Relaxed structures: C2/m NbAs2(001) on Pm-3m TiIr3(110)

4 cells of NbAs2(001) on 3 of TiIr3(110), with [010] along [1-11]; the film is strained by +0.5% and −2.3% in the plane and +0.7% along its normal. The learned potential PET-MAD placed the film on the substrate, for up to three pairs of terminations. DFT then relaxed up to 6 Å on each side of the interface, with the rest of the substrate held and the rest of the film rigid, and the same atoms of each slab alone.

The interface (32 As, 45 Ir, 16 Nb and 15 Ti atoms), relaxed in r2SCAN+rVV10:
108
Lattice="3.8408 5.4317 0 -7.6816 5.4317 0 0 0 40.32" pbc="T T F"
Ti -3.838 2.717 7.33
Ti 0.002 2.717 7.33
Ir -3.838 5.429 7.28
Ir 0.002 5.429 7.28
Ti -3.838 8.149 7.33
Ir -3.838 10.861 7.28
Ir -5.759 4.074 8.459
Ir -1.919 4.074 8.459
Ir 1.922 4.074 8.459
Ir -5.76 6.786 8.461
Ir -1.92 6.786 8.461
Ir 1.921 6.786 8.461
Ti -0.002 0.001 9.881
Ir -3.84 2.715 9.855
Ir 0.001 2.715 9.855
Ti -3.843 5.433 9.881
Ti -0.002 5.433 9.881
Ir -3.84 8.147 9.855
Ir -1.92 1.36 11.22
Ir -1.92 4.071 11.221
Ir 1.921 4.071 11.221
Ir -5.76 6.792 11.22
Ir -1.92 6.792 11.22
Ir -1.92 9.502 11.221
Ir 0 0 12.579
Ti -3.841 2.716 12.579
Ti 0 2.716 12.579
Ir -3.841 5.432 12.579
Ir 0 5.432 12.579
Ti -3.841 8.148 12.579
Ir -1.92 1.358 13.937
Ir -5.761 4.074 13.937
Ir -1.92 4.074 13.937
Ir 1.92 4.074 13.937
Ir -5.761 6.79 13.937
Ir -1.92 6.79 13.937
Ir -0.006 2.725 15.288
Ti -3.858 5.445 15.311
Ti 0.004 5.439 15.276
Ir -3.851 8.143 15.303
Ir 0.011 8.137 15.3
Ti -3.837 10.847 15.26
Ir -1.924 4.084 16.622
Ir -1.911 9.479 16.643
Ir -1.893 1.36 16.661
Ir 1.896 4.055 16.686
Ir -5.799 6.791 16.668
Ir -1.907 6.801 16.682
Ti -3.768 2.664 17.923
Ti -0.038 2.794 17.903
Ir -3.885 5.459 18.005
Ti -3.88 8.124 17.989
Ir -3.832 10.736 17.985
Ir 0.057 5.485 18.129
Ir -1.932 4.216 19.223
Ir -6.083 6.809 19.342
Ir -1.777 1.3 19.372
Ir -5.574 3.973 19.36
Ir -2.057 6.837 19.417
Ir 1.961 4.051 19.464
Nb -3.531 10.176 20.784
Nb -0.04 5.8 20.919
Nb -4.6 7.195 21.193
Nb -2.039 3.004 21.283
As -0.82 8.307 21.448
As -2.685 5.562 21.544
As 0.175 1.695 21.573
As 1.845 4.312 21.913
As -5.491 5.551 23.114
As -0.661 4.204 23.23
As -3.502 8.407 23.182
As 1.171 6.846 23.278
Nb -1.376 6.716 23.712
Nb 1.524 2.615 23.796
Nb -3.339 4.011 23.766
Nb 3.44 5.39 23.773
As -3.026 5.857 25.636
As -1.124 8.553 25.649
As -0.148 1.784 25.672
As 1.793 4.498 25.665
As -2.129 3.191 26.028
As -0.208 5.907 26.028
As -5.009 7.265 26.028
As -3.089 9.981 26.028
Nb -1.867 5.026 27.918
Nb -6.668 6.384 27.918
Nb 0.053 7.742 27.918
Nb -4.748 9.1 27.918
As 0.311 3.486 28.493
As -4.49 4.843 28.493
As 2.232 6.202 28.493
As -2.569 7.559 28.493
As -2.42 3.38 30.048
As -0.499 6.096 30.048
As -5.3 7.454 30.048
As -3.38 10.17 30.048
Nb -0.233 1.83 30.575
Nb 1.688 4.546 30.575
Nb -3.113 5.904 30.575
Nb -1.193 8.62 30.575
As 0.081 3.651 32.607
As -4.72 5.008 32.607
As 2.001 6.366 32.607
As -2.8 7.724 32.607
As 0.527 1.297 33.061
As 2.448 4.013 33.061
As -2.353 5.37 33.061
As -0.433 8.086 33.061

The strained slab of C2/m NbAs2(001) alone (32 As and 16 Nb atoms), relaxed in r2SCAN+rVV10:
48
Lattice="3.8408 5.4317 0 -7.6816 5.4317 0 0 0 25.6" pbc="T T F"
As 0.688 1.05 6.951
As 2.608 3.766 6.951
As -2.193 5.124 6.951
As -0.272 7.84 6.951
Nb -1.408 2.536 7.317
Nb 0.512 5.252 7.317
Nb -4.289 6.61 7.317
Nb -2.369 9.325 7.317
As -0.791 4.136 9.179
As -5.592 5.494 9.179
As 1.13 6.852 9.179
As -3.671 8.21 9.179
Nb 1.329 2.637 9.316
Nb -3.471 3.995 9.316
Nb 3.25 5.353 9.316
Nb -1.551 6.711 9.316
As -0.246 1.713 11.268
As 1.674 4.429 11.268
As -3.127 5.787 11.268
As -1.207 8.503 11.268
As -2.256 3.143 11.66
As -0.336 5.859 11.66
As -5.137 7.216 11.66
As -3.216 9.932 11.66
Nb -1.995 4.977 13.549
Nb -6.796 6.335 13.549
Nb -0.074 7.693 13.549
Nb -4.875 9.051 13.549
As 0.184 3.437 14.124
As -4.617 4.795 14.124
As 2.104 6.153 14.124
As -2.697 7.511 14.124
As -2.547 3.332 15.679
As -0.627 6.048 15.679
As -5.428 7.405 15.679
As -3.507 10.121 15.679
Nb -0.36 1.782 16.207
Nb 1.56 4.497 16.207
Nb -3.241 5.856 16.207
Nb -1.32 8.571 16.207
As -0.047 3.602 18.238
As -4.848 4.96 18.238
As 1.874 6.318 18.238
As -2.927 7.676 18.238
As 0.4 1.248 18.692
As 2.32 3.964 18.692
As -2.481 5.322 18.692
As -0.56 8.038 18.692

The interface (32 As, 45 Ir, 16 Nb and 15 Ti atoms), relaxed in r2SCAN+rVV10:
108
Lattice="3.8408 5.4317 0 -7.6816 5.4317 0 0 0 40.32" pbc="T T F"
Ir -3.838 5.429 7.208
Ir 0.002 5.429 7.208
Ir -3.838 10.861 7.208
Ti -3.838 2.717 7.258
Ti 0.002 2.717 7.258
Ti -3.838 8.149 7.258
Ir -5.759 4.074 8.386
Ir -1.919 4.074 8.386
Ir 1.922 4.074 8.386
Ir -5.76 6.786 8.389
Ir -1.92 6.786 8.389
Ir 1.921 6.786 8.389
Ti -0.002 0.001 9.809
Ir -3.84 2.715 9.783
Ir 0.001 2.715 9.783
Ti -3.843 5.433 9.809
Ti -0.002 5.433 9.809
Ir -3.84 8.147 9.783
Ir -1.92 1.36 11.148
Ir -1.92 4.071 11.149
Ir 1.921 4.071 11.149
Ir -5.76 6.792 11.148
Ir -1.92 6.792 11.148
Ir -1.92 9.502 11.149
Ir 0 0 12.507
Ti -3.841 2.716 12.507
Ti 0 2.716 12.507
Ir -3.841 5.432 12.507
Ir 0 5.432 12.507
Ti -3.841 8.148 12.507
Ir -1.92 1.358 13.865
Ir -5.761 4.074 13.865
Ir -1.92 4.074 13.865
Ir 1.92 4.074 13.865
Ir -5.761 6.79 13.865
Ir -1.92 6.79 13.865
Ir -0.002 2.715 15.202
Ti -7.672 5.435 15.249
Ti -3.851 5.446 15.222
Ti 0.002 5.427 15.224
Ir -3.828 8.144 15.24
Ir -0.012 8.147 15.202
Ir 1.927 4.074 16.52
Ir -1.92 1.359 16.566
Ir -5.759 4.099 16.618
Ir -1.945 4.086 16.567
Ir -5.754 6.792 16.605
Ir -1.917 6.807 16.607
Ti -3.806 2.732 17.762
Ti -0.064 2.745 17.821
Ir 0.018 5.402 17.872
Ir -3.885 5.442 18.023
Ti -3.776 8.164 17.96
Ir -3.852 10.845 17.97
Ir 1.943 3.965 19.125
Ir -1.892 4.097 19.302
Ir -1.7 6.788 19.303
Ir 1.843 6.803 19.285
Ir -5.971 6.816 19.384
Ir -2.199 9.574 19.782
As -3.965 2.97 20.336
As -3.765 6.418 20.355
As -0.226 2.578 20.517
As 1.689 5.152 21.072
Nb -3.505 8.816 21.88
Nb -5.46 5.991 22.123
Nb -0.612 4.601 22.196
Nb -2.546 1.982 22.251
As -0.334 0.358 22.828
As -1.355 7.176 22.815
As 1.577 3.059 22.91
As -3.261 4.51 22.873
As -5.947 4.264 24.17
As -4.001 7.016 24.22
As -1.094 2.977 24.289
As 0.799 5.688 24.291
Nb -3.736 2.77 24.893
Nb -1.798 5.486 24.895
Nb -6.593 6.816 24.914
Nb -4.665 9.54 24.877
As -0.593 0.534 26.793
As 1.328 3.25 26.793
As -3.473 4.608 26.793
As -1.553 7.324 26.793
As -2.539 1.949 27.166
As -0.619 4.665 27.166
As -5.42 6.023 27.166
As -3.499 8.739 27.166
Nb -2.28 3.792 29.046
Nb -7.081 5.149 29.046
Nb -0.36 6.507 29.046
Nb -5.16 7.865 29.046
As -0.098 2.248 29.65
As -4.899 3.606 29.65
As 1.823 4.964 29.65
As -2.978 6.322 29.65
As -2.831 2.143 31.195
As -0.911 4.859 31.195
As -5.712 6.217 31.195
As -3.792 8.933 31.195
Nb -0.659 0.604 31.75
Nb 1.261 3.32 31.75
Nb -3.54 4.678 31.75
Nb -1.619 7.394 31.75
As -0.932 2.829 33.171
As -5.733 4.186 33.171
As 0.988 5.544 33.171
As -3.813 6.902 33.171

The strained slab of C2/m NbAs2(001) alone (32 As and 16 Nb atoms), relaxed in r2SCAN+rVV10:
48
Lattice="3.8408 5.4317 0 -7.6816 5.4317 0 0 0 25.92" pbc="T T F"
As -5.681 4.089 6.64
As -3.744 6.87 6.631
As -0.384 6.522 6.8
As -0.603 2.596 6.862
Nb -2.47 1.961 8.439
Nb -0.632 4.567 8.437
Nb -5.406 5.991 8.378
Nb -3.541 8.746 8.399
As -0.37 0.39 9.022
As 1.547 3.106 9.019
As -3.236 4.455 9.009
As -1.428 7.25 9.056
As -5.918 4.313 10.488
As 0.819 5.662 10.477
As -3.999 7.027 10.486
As -1.126 2.967 10.568
Nb -3.723 2.765 11.089
Nb -1.806 5.478 11.091
Nb -6.616 6.843 11.094
Nb -4.684 9.55 11.134
As -0.598 0.538 12.996
As 1.322 3.254 12.996
As -3.479 4.612 12.996
As -1.558 7.328 12.996
As -2.545 1.954 13.368
As -0.624 4.669 13.368
As -5.425 6.027 13.368
As -3.505 8.743 13.368
Nb -2.285 3.796 15.249
Nb -7.086 5.154 15.249
Nb -0.365 6.512 15.249
Nb -5.166 7.87 15.249
As -0.103 2.253 15.853
As -4.904 3.611 15.853
As 1.817 4.969 15.853
As -2.984 6.327 15.853
As -2.837 2.148 17.398
As -0.917 4.864 17.398
As -5.718 6.221 17.398
As -3.797 8.937 17.398
Nb -0.665 0.608 17.953
Nb 1.256 3.324 17.953
Nb -3.545 4.682 17.953
Nb -1.625 7.398 17.953
As -0.938 2.833 19.374
As -5.739 4.191 19.374
As 0.983 5.549 19.374
As -3.818 6.907 19.374

The interface (32 As, 45 Ir, 16 Nb and 15 Ti atoms), relaxed in r2SCAN+rVV10:
108
Lattice="3.8408 5.4317 0 -7.6816 5.4317 0 0 0 40.32" pbc="T T F"
Ir -5.757 4.118 7.176
Ir -1.917 4.118 7.176
Ir 1.924 4.118 7.176
Ir -5.761 6.753 7.174
Ir -1.92 6.753 7.174
Ir 1.921 6.754 7.174
Ti 0.004 0.007 8.417
Ir -3.839 2.719 8.403
Ir 0.002 2.719 8.403
Ti -3.837 5.439 8.417
Ti 0.004 5.439 8.417
Ir -3.839 8.151 8.403
Ir -5.763 4.079 9.782
Ir -1.922 4.079 9.782
Ir 1.919 4.079 9.782
Ir -5.759 6.785 9.78
Ir -1.919 6.785 9.78
Ir 1.922 6.785 9.78
Ti -3.84 2.719 11.122
Ti 0 2.719 11.122
Ir -7.68 5.432 11.144
Ir -3.839 5.432 11.144
Ir 0.002 5.432 11.144
Ti -3.841 8.151 11.122
Ir -1.92 1.358 12.489
Ir -5.761 4.074 12.489
Ir -1.92 4.074 12.489
Ir 1.92 4.074 12.489
Ir -5.761 6.79 12.489
Ir -1.92 6.79 12.489
Ti 0 0 13.847
Ir -3.841 2.716 13.847
Ir 0 2.716 13.847
Ti -3.841 5.432 13.847
Ti 0 5.432 13.847
Ir -3.841 8.148 13.847
Ir -1.917 1.363 15.203
Ir -5.763 4.077 15.199
Ir -1.923 4.071 15.219
Ir 1.923 4.076 15.22
Ir -5.765 6.791 15.19
Ir -1.919 6.794 15.214
Ti -3.843 2.719 16.528
Ti -0.002 2.725 16.523
Ti -3.847 8.159 16.508
Ir 0.003 0.008 16.589
Ir -3.843 5.432 16.581
Ir -0.002 5.439 16.578
Ir -1.905 1.378 17.906
Ir -5.76 6.774 17.879
Ir -1.928 9.499 17.926
Ir -1.932 4.097 17.989
Ir 1.946 4.116 17.967
Ir -1.946 6.792 17.972
Ti -0.095 5.508 19.14
Ti -3.802 5.385 19.156
Ti -3.852 10.821 19.177
Ir 0.056 2.775 19.276
Ir -3.849 8.104 19.309
Ir -0.021 8.137 19.35
As -5.756 6.856 20.324
As -1.827 1.945 20.38
As -1.962 8.926 20.521
As 1.534 4.195 20.695
Nb -1.292 3.959 22.108
Nb -4.245 8.181 22.183
Nb 0.595 6.681 22.257
Nb -6.027 5.385 22.361
As -2.011 6.475 22.727
As -3.846 3.825 22.875
As 2.879 5.239 22.94
As 0.849 2.481 22.995
As -1.773 2.321 24.266
As 0.133 4.988 24.253
As -4.624 6.418 24.326
As -2.743 9.076 24.332
Nb 2.357 3.487 24.948
Nb -2.446 4.838 24.924
Nb -0.553 7.54 24.902
Nb 0.436 0.753 24.981
As 0.667 2.612 26.84
As -4.134 3.97 26.84
As 2.587 5.328 26.84
As -2.214 6.686 26.84
As -1.28 4.027 27.212
As -6.081 5.385 27.212
As 0.641 6.743 27.212
As -4.16 8.101 27.212
Nb -2.941 3.154 29.093
Nb -1.02 5.87 29.093
Nb -5.821 7.228 29.093
Nb -3.901 9.944 29.093
As -0.759 1.611 29.697
As 1.162 4.327 29.697
As -3.639 5.685 29.697
As -1.719 8.4 29.697
As -1.572 4.222 31.242
As -6.373 5.58 31.242
As 0.348 6.937 31.242
As -4.453 8.295 31.242
Nb 0.6 2.682 31.797
Nb -4.201 4.04 31.797
Nb 2.521 5.398 31.797
Nb -2.28 6.756 31.797
As -1.593 2.191 33.218
As 0.327 4.907 33.218
As -4.474 6.265 33.218
As -2.553 8.98 33.218
